Relaxed structures from a DFT study of these cases:
- tetrakis(dimethylamido)hafnium adsorbed on a full inhibitor layer of hexamethyldisilazane (bound by SiMe3(NHSiMe3) + H* → SiC3H9* + SiC3H11N; 2.5 per nm²) on amorphous HfO2 with 6.7 OH per nm²
- the reaction Hf(NMe2)4 → HfC8H24N4(H)* (in which the surface's O-H bond parts, with what it took from the surface in brackets; Hf(NMe2)4 = tetrakis(dimethylamido)hafnium) at a full inhibitor layer of hexamethyldisilazane (bound by SiMe3(NHSiMe3) + H* → SiC3H9* + SiC3H11N; 2.5 per nm²) on amorphous HfO2 with 6.7 OH per nm²
- the reaction O-H* + Hf(NMe2)4 → O-Hf(NMe2)3* + HNMe2 (Hf(NMe2)4 = tetrakis(dimethylamido)hafnium) at a full inhibitor layer of hexamethyldisilazane (bound by SiMe3(NHSiMe3) + H* → SiC3H9* + SiC3H11N; 2.5 per nm²) on amorphous HfO2 with 6.7 OH per nm²
- the reaction O-[C3H9Si]* + Hf(NMe2)4 → O-Hf(NMe2)3* + [C3H9Si]NMe2 (Hf(NMe2)4 = tetrakis(dimethylamido)hafnium) at a full inhibitor layer of hexamethyldisilazane (bound by SiMe3(NHSiMe3) + H* → SiC3H9* + SiC3H11N; 2.5 per nm²) on amorphous HfO2 with 6.7 OH per nm²
- tetrakis(dimethylamido)hafnium adsorbed on a full inhibitor layer of hexamethyldisilazane (bound by SiMe3(NHSiMe3) + H* → SiC3H9* + SiC3H11N; 2.5 per nm²), less one molecule per cell, on amorphous HfO2 with 6.7 OH per nm²
- the reaction O-H* + Hf(NMe2)4 → O-Hf(NMe2)3* + HNMe2 (Hf(NMe2)4 = tetrakis(dimethylamido)hafnium) at a full inhibitor layer of hexamethyldisilazane (bound by SiMe3(NHSiMe3) + H* → SiC3H9* + SiC3H11N; 2.5 per nm²), less one molecule per cell, on amorphous HfO2 with 6.7 OH per nm²
- the reaction Hf(NMe2)4 → HfC8H24N4(H)* (in which the surface's O-H bond parts, with what it took from the surface in brackets; Hf(NMe2)4 = tetrakis(dimethylamido)hafnium) at a full inhibitor layer of hexamethyldisilazane (bound by SiMe3(NHSiMe3) + H* → SiC3H9* + SiC3H11N; 2.5 per nm²), less one molecule per cell, on amorphous HfO2 with 6.7 OH per nm²
- the reaction O-[C3H9Si]* + Hf(NMe2)4 → O-Hf(NMe2)3* + [C3H9Si]NMe2 (Hf(NMe2)4 = tetrakis(dimethylamido)hafnium) at a full inhibitor layer of hexamethyldisilazane (bound by SiMe3(NHSiMe3) + H* → SiC3H9* + SiC3H11N; 2.5 per nm²), less one molecule per cell, on amorphous HfO2 with 6.7 OH per nm²

They can include metastable forms and reference structures, such as a clean host or a free molecule. Learned potentials proposed many of the starting structures, and made any amorphous part.

A slab (C17H62Hf29N4O63Si3), relaxed in r2SCAN+rVV10 with the first 49 atoms held:
178
Lattice="11.0452 0 0 -0.3012 10.8186 0 0 0 32.5" pbc="T T F"
H 3.936 6.808 6
O 4.147 7.473 6.655
H 0.503 1.544 7.021
H 2.618 3.776 7.005
O 1.034 0.885 7.479
O 1.971 3.436 7.627
H 6.892 8.544 7.691
O 1.544 9.102 7.869
O 9.528 8.735 8.066
Hf 3.057 7.979 8.209
H 4.377 10.627 8.22
O 2.018 6.307 8.3
O 4.565 9.685 8.312
O 6.901 8.257 8.61
Hf -0.088 9.996 8.559
O 10.165 4.413 8.75
Hf 2.333 1.742 8.914
O 4.261 1.958 8.916
Hf 1.026 4.792 8.981
H 6.879 6.044 8.958
O 9.872 0.572 9.287
O 6.962 5.309 9.578
O 7.571 2.533 9.751
Hf 8.725 8.243 9.782
O 1.72 0.124 9.932
Hf 5.617 9.168 10.042
O 1.548 3.061 10.13
Hf 8.717 4.309 10.109
O 3.958 7.954 10.117
Hf 5.618 2.347 10.356
O 9.403 6.454 10.389
O 10.53 9.066 10.431
O 5.564 0.263 10.567
Hf 8.797 1.012 10.78
O 7.66 9.826 10.836
O 0.983 5.385 10.872
O 5.046 4.194 10.951
O 6.887 7.56 10.973
O 9.74 2.813 11.216
Hf 6.206 5.764 11.69
O 1.466 8.172 11.661
Hf 0.733 10.249 11.7
Hf -0.152 6.857 11.828
Hf 0.517 3.438 11.92
O 7.726 4.499 11.956
O 4.279 2.079 12.061
O 6.846 1.814 12.203
Hf 3.387 7.977 12.179
O 5.192 9.052 12.168
O 9.98 0.177 12.256
O 1.013 1.497 12.345
O 4.188 6.133 12.346
Hf 5.171 0.299 12.638
O 10.276 5.052 12.602
O 2.797 10.184 12.581
Hf 7.391 8.704 12.738
Hf 4.031 3.964 12.8
O 9.422 8.107 12.786
O 2.056 4.064 13.133
O 6.76 6.899 13.482
O 6.703 10.462 13.462
Hf 7.455 3.162 13.601
O 5.787 4.323 13.637
O 0.463 9.915 13.729
O 0.375 6.874 13.948
Hf 10.797 1.082 13.984
O -0.057 3.172 14.185
O 8.864 1.775 14.277
O 3.003 8.086 14.262
O 4.53 0.016 14.567
O 3.815 2.767 14.648
Hf 10.203 5.162 14.589
Hf 10.163 8.607 14.742
Hf 2.27 10.055 14.747
O 7.964 8.789 14.819
O 8.267 4.697 14.856
O 6.499 1.848 15.046
Hf 7.927 0.163 15.118
O 1.547 1.26 15.076
Hf 1.859 3.377 15.079
H 5.705 4.949 15.08
O 3.21 5.181 15.192
Hf 7.408 6.741 15.393
Hf 1.911 6.779 15.418
O 9.644 10.548 15.377
O 9.451 6.859 15.632
O 0.727 5 15.836
Hf 4.706 1.575 15.854
O 1.003 8.647 15.874
O 5.821 5.425 15.969
O 3.383 0.086 16.662
O 6.631 7.735 16.945
H 6.649 8.702 16.926
O 6.805 10.755 16.963
H 9.34 2.035 17.141
O 2.709 3.253 17.12
Hf 4.155 4.933 17.082
H 6.222 3.237 17.194
H 2.688 0.282 17.297
H 0.492 1.045 17.321
O 5.284 3.04 17.296
O 2.731 6.47 17.289
H 3.08 8.948 17.785
H 7.936 2.771 17.906
H 9.766 9.967 17.91
C 8.712 2.015 18.038
H 7.084 5.375 18.114
H 2.731 6.906 18.231
Si 7.936 0.33 18.333
C 0.939 1.176 18.307
H 8.765 4.827 18.347
H 8.386 6.548 18.349
H 4.636 8.352 18.329
H 0.183 4.366 18.37
Si 1.992 2.711 18.533
H 8.539 8.859 18.516
H 1.471 0.251 18.559
C 8.016 5.566 18.644
C 8.958 9.861 18.637
C 3.668 8.724 18.677
H 9.337 2.346 18.87
O 4.637 5.459 18.921
H 0.126 1.229 19.035
H 1.054 8.425 19.013
C 0.895 4.081 19.149
H 3.815 9.678 19.202
H 3.893 1.376 19.303
H 1.468 4.974 19.412
H 6.567 7.797 19.353
N 2.982 7.734 19.505
H 6.086 1.315 19.62
H 9.397 9.935 19.637
C 3.337 2.222 19.715
C 6.737 0.449 19.752
H 5.798 10.385 19.781
H 4.035 3.035 19.912
C 1.674 8.231 19.902
H 0.343 3.755 20.034
C 6.679 7.897 20.437
H 6.462 3.362 20.456
Si 7.794 5.436 20.474
H 1.149 7.501 20.52
H 1.742 9.167 20.475
H 7.232 0.544 20.721
H 2.899 1.891 20.661
H 8.171 3.043 20.72
H 10.22 5.485 20.682
Hf 4.164 6.422 20.661
H 7.664 8.326 20.651
H 5.935 8.593 20.835
C 7.348 3.71 20.989
N 6.504 6.575 21.093
H 9.58 7.027 21.212
H 3.91 9.618 21.152
C 9.416 5.947 21.26
N 3.24 4.995 21.781
H 1.361 5.934 21.879
H 4.988 3.85 22.02
H 7.183 3.603 22.063
H 1.322 4.182 22.123
C 3.875 9.267 22.183
C 1.904 5.095 22.32
H 9.528 5.631 22.299
N 3.872 7.824 22.262
H 3.508 2.99 22.418
C 3.998 3.972 22.464
C 6.713 6.747 22.558
H 2.977 9.708 22.649
H 4.739 9.714 22.712
H 7.749 7.015 22.78
H 6.056 7.533 22.916
H 6.467 5.822 23.083
H 1.914 5.246 23.41
H 4.134 4.211 23.533
C 3.735 7.464 23.657
H 3.816 6.387 23.804
H 2.765 7.791 24.067
H 4.505 7.941 24.294

A slab (C12H47Hf29N3O63Si2), relaxed in r2SCAN+rVV10 with the first 49 atoms held:
156
Lattice="11.0452 0 0 -0.3012 10.8186 0 0 0 32.5" pbc="T T F"
H 3.936 6.808 6
O 4.147 7.473 6.655
H 0.503 1.544 7.021
H 2.618 3.776 7.005
O 1.034 0.885 7.479
O 1.971 3.436 7.627
H 6.892 8.544 7.691
O 1.544 9.102 7.869
O 9.528 8.735 8.066
Hf 3.057 7.979 8.209
H 4.377 10.627 8.22
O 2.018 6.307 8.3
O 4.565 9.685 8.312
O 6.901 8.257 8.61
Hf -0.088 9.996 8.559
O 10.165 4.413 8.75
Hf 2.333 1.742 8.914
O 4.261 1.958 8.916
Hf 1.026 4.792 8.981
H 6.879 6.044 8.958
O 9.872 0.572 9.287
O 6.962 5.309 9.578
O 7.571 2.533 9.751
Hf 8.725 8.243 9.782
O 1.72 0.124 9.932
Hf 5.617 9.168 10.042
O 1.548 3.061 10.13
Hf 8.717 4.309 10.109
O 3.958 7.954 10.117
Hf 5.618 2.347 10.356
O 9.403 6.454 10.389
O 10.53 9.066 10.431
O 5.564 0.263 10.567
Hf 8.797 1.012 10.78
O 7.66 9.826 10.836
O 0.983 5.385 10.872
O 5.046 4.194 10.951
O 6.887 7.56 10.973
O 9.74 2.813 11.216
Hf 6.206 5.764 11.69
O 1.466 8.172 11.661
Hf 0.733 10.249 11.7
Hf -0.152 6.857 11.828
Hf 0.517 3.438 11.92
O 7.726 4.499 11.956
O 4.279 2.079 12.061
O 6.846 1.814 12.203
Hf 3.387 7.977 12.179
O 5.192 9.052 12.168
O 9.971 0.172 12.253
O 0.994 1.49 12.34
O 4.177 6.123 12.345
Hf 5.177 0.304 12.647
O 10.289 5.046 12.598
O 2.792 10.201 12.579
Hf 4.041 3.964 12.813
O 9.402 8.104 12.803
Hf 7.383 8.688 12.751
O 2.074 3.968 13.14
O 6.75 6.884 13.477
O 6.723 10.462 13.462
Hf 7.491 3.151 13.576
O 5.809 4.31 13.602
O 0.445 9.91 13.73
O 0.383 6.887 13.927
Hf 10.788 1.069 13.98
O -0.068 3.165 14.214
O 2.996 8.1 14.244
O 8.861 1.742 14.274
Hf 10.234 5.168 14.585
O 4.235 10.789 14.578
O 8.294 4.693 14.833
Hf 10.148 8.604 14.753
Hf 2.253 10.079 14.755
O 6.495 1.859 14.914
O 3.882 2.8 14.898
O 7.915 8.768 14.875
H 5.777 4.862 14.958
Hf 7.897 0.165 15.129
O 1.546 1.245 15.057
Hf 1.857 3.35 15.111
O 3.186 5.198 15.088
Hf 7.431 6.66 15.387
Hf 1.925 6.814 15.404
O 9.612 10.537 15.384
O 9.467 6.845 15.623
O 0.753 5.048 15.823
Hf 4.859 1.443 15.935
O 5.865 5.305 15.882
O 0.989 8.648 15.87
O 3.331 0.069 16.666
O 6.772 0.228 16.916
Hf 4.171 4.802 16.882
H 9.167 2.262 16.951
O 6.732 7.456 17.08
O 2.485 3.443 17.172
O 3.026 6.603 17.173
H 6.831 8.405 17.19
H 2.645 0.304 17.299
H 0.26 1.354 17.351
O 5.102 2.875 17.428
H 7.696 3.095 17.412
H 4.316 9.197 17.683
C 8.441 2.375 17.763
H 9.345 10.138 17.872
H 3.245 7.137 17.985
Si 7.634 0.753 18.252
C 0.681 1.492 18.349
H 5.516 3.005 18.284
H 10.793 4.552 18.336
H 1.253 0.589 18.588
H 8.974 2.819 18.607
Si 1.694 3.051 18.581
O 4.724 5.197 18.746
C 8.589 10.25 18.653
H 1.849 8.762 18.764
C 4.529 9.138 18.754
H 8.091 9.284 18.785
H 5.602 8.946 18.865
C 0.58 4.475 19.04
H 1.118 5.425 18.986
H 10.894 1.506 19.056
H 7.889 5.654 19.194
H 4.321 10.124 19.188
N 3.754 8.101 19.429
H 8.76 7.163 19.459
H 5.625 1.472 19.629
H 3.473 1.735 19.629
H 9.113 10.473 19.586
C 2.393 8.533 19.694
C 6.612 1.042 19.793
C 2.926 2.637 19.919
C 8.127 6.408 19.947
H 0.171 4.364 20.049
H 3.648 3.429 20.122
Hf 4.967 6.557 20.094
H 1.836 7.756 20.221
H 2.376 9.44 20.317
H 6.47 0.115 20.351
H 7.167 1.73 20.439
N 6.913 6.979 20.487
H 8.732 5.932 20.735
H 2.394 2.406 20.846
H 2.334 5.562 20.915
H 7.733 8.854 21.059
C 7.157 8.012 21.47
N 4.194 5.882 21.847
H 6.209 8.42 21.85
C 2.793 5.52 21.908
H 2.652 4.496 22.283
H 7.711 7.63 22.341
H 2.224 6.196 22.565
C 4.839 5.737 23.133
H 5.895 6.002 23.066
H 4.774 4.701 23.499
H 4.373 6.378 23.897

A slab (C14H54Hf29N4O63Si2), relaxed in r2SCAN+rVV10 with the first 49 atoms held:
166
Lattice="11.0452 0 0 -0.3012 10.8186 0 0 0 32.5" pbc="T T F"
H 3.936 6.808 6
O 4.147 7.473 6.655
H 0.503 1.544 7.021
H 2.618 3.776 7.005
O 1.034 0.885 7.479
O 1.971 3.436 7.627
H 6.892 8.544 7.691
O 1.544 9.102 7.869
O 9.528 8.735 8.066
Hf 3.057 7.979 8.209
H 4.377 10.627 8.22
O 2.018 6.307 8.3
O 4.565 9.685 8.312
O 6.901 8.257 8.61
Hf -0.088 9.996 8.559
O 10.165 4.413 8.75
Hf 2.333 1.742 8.914
O 4.261 1.958 8.916
Hf 1.026 4.792 8.981
H 6.879 6.044 8.958
O 9.872 0.572 9.287
O 6.962 5.309 9.578
O 7.571 2.533 9.751
Hf 8.725 8.243 9.782
O 1.72 0.124 9.932
Hf 5.617 9.168 10.042
O 1.548 3.061 10.13
Hf 8.717 4.309 10.109
O 3.958 7.954 10.117
Hf 5.618 2.347 10.356
O 9.403 6.454 10.389
O 10.53 9.066 10.431
O 5.564 0.263 10.567
Hf 8.797 1.012 10.78
O 7.66 9.826 10.836
O 0.983 5.385 10.872
O 5.046 4.194 10.951
O 6.887 7.56 10.973
O 9.74 2.813 11.216
Hf 6.206 5.764 11.69
O 1.466 8.172 11.661
Hf 0.733 10.249 11.7
Hf -0.152 6.857 11.828
Hf 0.517 3.438 11.92
O 7.726 4.499 11.956
O 4.279 2.079 12.061
O 6.846 1.814 12.203
Hf 3.387 7.977 12.179
O 5.192 9.052 12.168
O 9.963 0.17 12.262
O 0.989 1.485 12.343
O 4.178 6.114 12.343
O 2.791 10.179 12.545
Hf 5.159 0.299 12.629
O 10.293 5.04 12.596
Hf 7.388 8.702 12.739
Hf 4.04 3.979 12.802
O 9.406 8.097 12.786
O 2.086 3.923 13.159
O 6.747 6.89 13.469
O 6.7 10.466 13.475
Hf 7.489 3.138 13.601
O 5.797 4.283 13.614
O 0.449 9.91 13.729
O 0.377 6.882 13.919
Hf 10.794 1.072 13.991
O -0.061 3.163 14.223
O 3.007 8.109 14.239
O 8.868 1.741 14.258
O 4.444 0.111 14.52
Hf 10.224 5.16 14.581
Hf 10.152 8.603 14.746
O 8.281 4.705 14.812
O 7.951 8.775 14.829
Hf 2.251 10.081 14.754
H 5.798 4.877 14.949
Hf 7.912 0.145 15.129
O 1.571 1.233 15.077
O 6.566 1.88 15.069
O 3.909 2.846 15.112
Hf 1.866 3.342 15.147
O 3.205 5.211 15.069
Hf 7.415 6.703 15.368
Hf 1.916 6.809 15.378
O 9.632 10.535 15.392
O 9.451 6.846 15.625
O 0.75 5.06 15.81
O 5.878 5.323 15.871
O 0.988 8.625 15.859
Hf 4.906 1.362 16.024
O 3.116 10.706 16.697
O 6.215 10.713 16.658
Hf 4.182 4.725 16.841
O 6.578 7.729 16.892
H 6.109 9.778 16.924
O 2.422 3.539 17.222
O 2.983 6.532 17.166
H 10.288 3.086 17.347
H 0.07 1.514 17.375
H 5.935 7.249 17.428
H 2.517 10.746 17.449
O 5.055 2.826 17.55
H 9.361 9.272 17.562
C 10.916 2.423 17.95
H 3.077 6.99 18.003
H 0.622 10.254 18.006
H 7.672 4.212 18.234
H 5.632 2.862 18.317
H 8.15 5.909 18.337
H 9.944 7.749 18.263
Si 1.431 3.278 18.529
O 4.931 5.472 18.542
C 9.505 8.727 18.508
H 0.455 5.544 18.647
H 1.116 8.721 18.712
H 10.328 2.131 18.827
H 8.384 0.709 18.908
C 7.754 5.067 18.914
H 8.503 8.546 18.919
C 0.625 9.679 18.946
H 6.659 0.447 19.172
H 2.898 1.392 19.216
C 0.985 4.893 19.346
N 10.33 9.476 19.436
C 7.585 0.8 19.651
C 2.363 2.193 19.732
H 8.501 4.819 19.673
H 1.875 5.419 19.702
Si 6.099 5.509 19.686
H 6.301 7.982 19.663
H 1.223 10.211 19.689
H 7.458 1.874 19.873
H 0.337 4.717 20.21
H 3.107 2.774 20.283
C 6.156 7.22 20.434
H 1.682 1.733 20.453
H 5.579 3.245 20.631
N 7.893 0.037 20.841
H 9.92 6.87 20.884
H 5.217 7.444 20.948
C 5.686 4.262 21.022
H 6.967 7.339 21.159
Hf 9.403 9.974 21.163
H 5.576 10.39 21.279
H 4.743 4.521 21.512
C 6.771 0.005 21.754
H 6.463 4.231 21.791
H 9.649 2.228 21.858
C 9.645 6.927 21.939
H 6.5 1.013 22.105
H 0.326 2.572 22.119
H 8.812 6.225 22.109
N 10.831 0.524 22.171
N 9.289 8.281 22.301
C 10.536 1.919 22.418
H 10.498 6.557 22.53
H 1.866 0.649 22.571
H 6.699 10.214 22.633
H 0.864 9.847 22.707
C 0.971 0.091 22.886
H 10.346 2.115 23.485
C 8.89 8.385 23.688
H 7.975 7.81 23.901
H 0.867 0.23 23.973
H 8.693 9.429 23.96
H 9.674 8.017 24.367

A slab (C14H54Hf29N4O63Si2), relaxed in r2SCAN+rVV10 with the first 49 atoms held:
166
Lattice="11.0452 0 0 -0.3012 10.8186 0 0 0 32.5" pbc="T T F"
H 3.936 6.808 6
O 4.147 7.473 6.655
H 0.503 1.544 7.021
H 2.618 3.776 7.005
O 1.034 0.885 7.479
O 1.971 3.436 7.627
H 6.892 8.544 7.691
O 1.544 9.102 7.869
O 9.528 8.735 8.066
Hf 3.057 7.979 8.209
H 4.377 10.627 8.22
O 2.018 6.307 8.3
O 4.565 9.685 8.312
O 6.901 8.257 8.61
Hf -0.088 9.996 8.559
O 10.165 4.413 8.75
Hf 2.333 1.742 8.914
O 4.261 1.958 8.916
Hf 1.026 4.792 8.981
H 6.879 6.044 8.958
O 9.872 0.572 9.287
O 6.962 5.309 9.578
O 7.571 2.533 9.751
Hf 8.725 8.243 9.782
O 1.72 0.124 9.932
Hf 5.617 9.168 10.042
O 1.548 3.061 10.13
Hf 8.717 4.309 10.109
O 3.958 7.954 10.117
Hf 5.618 2.347 10.356
O 9.403 6.454 10.389
O 10.53 9.066 10.431
O 5.564 0.263 10.567
Hf 8.797 1.012 10.78
O 7.66 9.826 10.836
O 0.983 5.385 10.872
O 5.046 4.194 10.951
O 6.887 7.56 10.973
O 9.74 2.813 11.216
Hf 6.206 5.764 11.69
O 1.466 8.172 11.661
Hf 0.733 10.249 11.7
Hf -0.152 6.857 11.828
Hf 0.517 3.438 11.92
O 7.726 4.499 11.956
O 4.279 2.079 12.061
O 6.846 1.814 12.203
Hf 3.387 7.977 12.179
O 5.192 9.052 12.168
O 9.963 0.168 12.262
O 0.988 1.483 12.342
O 4.178 6.114 12.341
O 2.793 10.177 12.545
Hf 5.159 0.299 12.629
O 10.295 5.039 12.597
Hf 7.388 8.703 12.739
Hf 4.038 3.984 12.794
O 9.406 8.096 12.784
O 2.088 3.907 13.16
O 6.746 6.89 13.469
O 6.697 10.465 13.477
Hf 7.487 3.137 13.604
O 5.792 4.278 13.615
O 0.451 9.91 13.729
O 0.376 6.882 13.92
Hf 10.797 1.071 13.992
O -0.063 3.162 14.227
O 3.009 8.108 14.24
O 8.869 1.739 14.253
O 4.439 0.125 14.519
Hf 10.221 5.16 14.582
Hf 10.153 8.6 14.745
O 8.278 4.704 14.812
O 7.954 8.776 14.826
Hf 2.253 10.08 14.753
H 5.792 4.88 14.95
Hf 7.916 0.144 15.129
O 1.575 1.232 15.077
O 6.57 1.879 15.077
O 3.198 5.204 15.06
O 3.914 2.855 15.165
Hf 1.862 3.341 15.155
Hf 7.411 6.703 15.367
Hf 1.918 6.806 15.381
O 9.634 10.532 15.397
O 9.447 6.847 15.627
O 0.745 5.062 15.811
O 5.872 5.325 15.872
O 0.987 8.622 15.859
Hf 4.917 1.351 16.04
O 3.125 10.691 16.697
O 6.225 10.703 16.662
Hf 4.176 4.697 16.835
O 6.558 7.748 16.873
H 6.12 9.763 16.913
O 2.397 3.538 17.232
O 2.984 6.516 17.164
H 10.29 3.017 17.34
H 0.092 1.458 17.399
H 5.902 7.274 17.398
H 2.537 10.715 17.458
O 5.045 2.803 17.57
H 9.395 9.236 17.625
C 10.917 2.369 17.963
H 3.081 6.961 18.008
H 0.698 10.187 17.995
H 7.663 4.237 18.17
H 8.148 5.933 18.271
H 9.977 7.71 18.325
H 5.549 2.841 18.386
Si 1.418 3.25 18.542
O 4.921 5.436 18.541
C 9.566 8.7 18.572
H 0.413 5.502 18.671
H 1.184 8.649 18.693
H 8.168 0.277 18.783
H 10.316 2.078 18.831
C 7.76 5.089 18.851
C 0.719 9.617 18.936
H 8.577 8.538 19.025
H 2.923 1.389 19.206
C 0.953 4.856 19.367
H 6.548 0.234 19.486
H 7.504 1.734 19.536
N 10.435 9.445 19.463
C 7.566 0.634 19.621
H 8.521 4.839 19.595
H 6.253 8 19.554
C 2.379 2.177 19.734
H 1.838 5.393 19.721
Si 6.117 5.527 19.652
H 1.346 10.14 19.662
H 0.311 4.67 20.233
H 3.119 2.77 20.279
C 6.168 7.259 20.354
H 1.717 1.699 20.461
H 5.731 3.275 20.69
N 8.144 0.23 20.879
H 10.187 6.939 20.854
H 5.254 7.476 20.914
C 5.758 4.314 21.033
H 7.016 7.415 21.027
Hf 9.538 9.961 21.191
H 4.79 4.529 21.494
H 6.519 4.375 21.816
H 8.885 6.179 21.787
C 9.716 6.904 21.839
H 6.328 0.209 21.978
C 7.338 0.647 22.007
H 7.222 1.74 22.041
H 9.989 2.14 22.145
N 9.259 8.216 22.241
N 0.028 0.349 22.276
H 0.688 2.36 22.378
H 10.451 6.49 22.549
H 2.121 0.322 22.602
C 10.869 1.733 22.649
H 1.029 9.556 22.638
C 0.906 10.61 22.909
H 7.801 0.345 22.953
H 7.691 7.535 23.497
C 8.593 8.168 23.523
H 10.725 1.846 23.735
H 8.281 9.167 23.844
H 0.848 10.664 24.006
H 9.249 7.764 24.309

A slab (C14H54Hf29N4O63Si2), relaxed in r2SCAN+rVV10 with the first 49 atoms held:
166
Lattice="11.0452 0 0 -0.3012 10.8186 0 0 0 32.5" pbc="T T F"
H 3.936 6.808 6
O 4.147 7.473 6.655
H 0.503 1.544 7.021
H 2.618 3.776 7.005
O 1.034 0.885 7.479
O 1.971 3.436 7.627
H 6.892 8.544 7.691
O 1.544 9.102 7.869
O 9.528 8.735 8.066
Hf 3.057 7.979 8.209
H 4.377 10.627 8.22
O 2.018 6.307 8.3
O 4.565 9.685 8.312
O 6.901 8.257 8.61
Hf -0.088 9.996 8.559
O 10.165 4.413 8.75
Hf 2.333 1.742 8.914
O 4.261 1.958 8.916
Hf 1.026 4.792 8.981
H 6.879 6.044 8.958
O 9.872 0.572 9.287
O 6.962 5.309 9.578
O 7.571 2.533 9.751
Hf 8.725 8.243 9.782
O 1.72 0.124 9.932
Hf 5.617 9.168 10.042
O 1.548 3.061 10.13
Hf 8.717 4.309 10.109
O 3.958 7.954 10.117
Hf 5.618 2.347 10.356
O 9.403 6.454 10.389
O 10.53 9.066 10.431
O 5.564 0.263 10.567
Hf 8.797 1.012 10.78
O 7.66 9.826 10.836
O 0.983 5.385 10.872
O 5.046 4.194 10.951
O 6.887 7.56 10.973
O 9.74 2.813 11.216
Hf 6.206 5.764 11.69
O 1.466 8.172 11.661
Hf 0.733 10.249 11.7
Hf -0.152 6.857 11.828
Hf 0.517 3.438 11.92
O 7.726 4.499 11.956
O 4.279 2.079 12.061
O 6.846 1.814 12.203
Hf 3.387 7.977 12.179
O 5.192 9.052 12.168
O 9.959 0.168 12.263
O 0.985 1.481 12.34
O 4.176 6.112 12.34
O 2.793 10.176 12.543
Hf 5.159 0.3 12.63
O 10.295 5.039 12.596
Hf 7.39 8.704 12.738
Hf 4.038 3.988 12.794
O 9.407 8.097 12.783
O 2.089 3.901 13.158
O 6.746 6.889 13.468
O 6.698 10.465 13.477
Hf 7.487 3.134 13.606
O 5.791 4.276 13.618
O 0.45 9.908 13.729
O 0.376 6.883 13.919
Hf 10.794 1.07 13.991
O -0.063 3.161 14.227
O 3.01 8.107 14.238
O 8.868 1.739 14.255
O 4.436 0.124 14.519
Hf 10.221 5.16 14.582
Hf 10.154 8.599 14.747
O 8.279 4.701 14.811
O 7.953 8.775 14.826
Hf 2.25 10.081 14.755
H 5.795 4.873 14.943
Hf 7.916 0.14 15.13
O 1.574 1.231 15.078
O 6.569 1.876 15.078
O 3.198 5.2 15.053
O 3.914 2.855 15.174
Hf 1.864 3.34 15.155
Hf 7.408 6.702 15.365
Hf 1.922 6.805 15.379
O 9.635 10.532 15.391
O 9.444 6.844 15.624
O 0.747 5.064 15.809
O 5.876 5.32 15.869
O 0.988 8.62 15.859
Hf 4.918 1.343 16.042
O 3.121 10.685 16.698
O 6.221 10.691 16.655
Hf 4.182 4.69 16.83
O 6.546 7.75 16.864
H 6.122 9.747 16.905
O 2.393 3.55 17.232
O 2.998 6.517 17.154
H 0.053 1.523 17.416
H 10.269 3.092 17.355
H 5.891 7.273 17.389
H 2.532 10.703 17.459
O 5.042 2.793 17.573
H 9.377 9.268 17.567
C 10.893 2.441 17.975
H 3.099 6.964 17.998
H 0.617 10.282 18.039
H 7.676 4.218 18.241
H 8.129 5.924 18.281
H 9.945 7.745 18.282
H 5.514 2.83 18.408
Si 1.406 3.305 18.544
O 4.922 5.423 18.54
C 9.507 8.727 18.517
H 0.435 5.577 18.649
H 1.119 8.741 18.725
H 10.296 2.162 18.85
H 8.355 0.687 18.909
C 7.756 5.095 18.891
H 8.501 8.55 18.92
C 0.62 9.692 18.969
H 6.637 0.397 19.187
H 2.852 1.413 19.245
C 0.964 4.926 19.349
N 10.325 9.476 19.452
H 8.519 4.884 19.645
H 6.276 8 19.578
C 7.558 0.777 19.654
H 1.856 5.451 19.702
Si 6.101 5.524 19.668
H 1.211 10.22 19.721
C 2.345 2.236 19.754
H 7.416 1.852 19.856
H 0.317 4.757 20.215
H 3.111 2.819 20.274
C 6.122 7.257 20.366
H 1.675 1.804 20.503
H 5.687 3.273 20.704
N 7.887 0.044 20.856
H 9.84 6.875 20.863
H 5.168 7.483 20.852
C 5.727 4.311 21.048
H 6.913 7.407 21.106
Hf 9.392 9.969 21.176
H 5.582 10.376 21.321
H 4.76 4.538 21.506
C 6.775 0.014 21.78
H 6.487 4.358 21.833
C 9.572 6.919 21.921
H 6.492 1.024 22.114
H 9.633 2.195 22.075
H 8.729 6.228 22.086
N 10.83 0.482 22.218
H 0.319 2.532 22.274
N 9.242 8.272 22.306
H 10.424 6.526 22.499
H 1.879 0.559 22.554
C 10.546 1.856 22.569
H 0.86 9.76 22.612
H 6.718 10.244 22.668
C 0.686 10.812 22.864
H 10.41 1.979 23.655
C 8.867 8.362 23.701
H 7.944 7.802 23.918
H 0.923 0.063 23.96
H 8.697 9.404 23.993
H 9.653 7.965 24.362
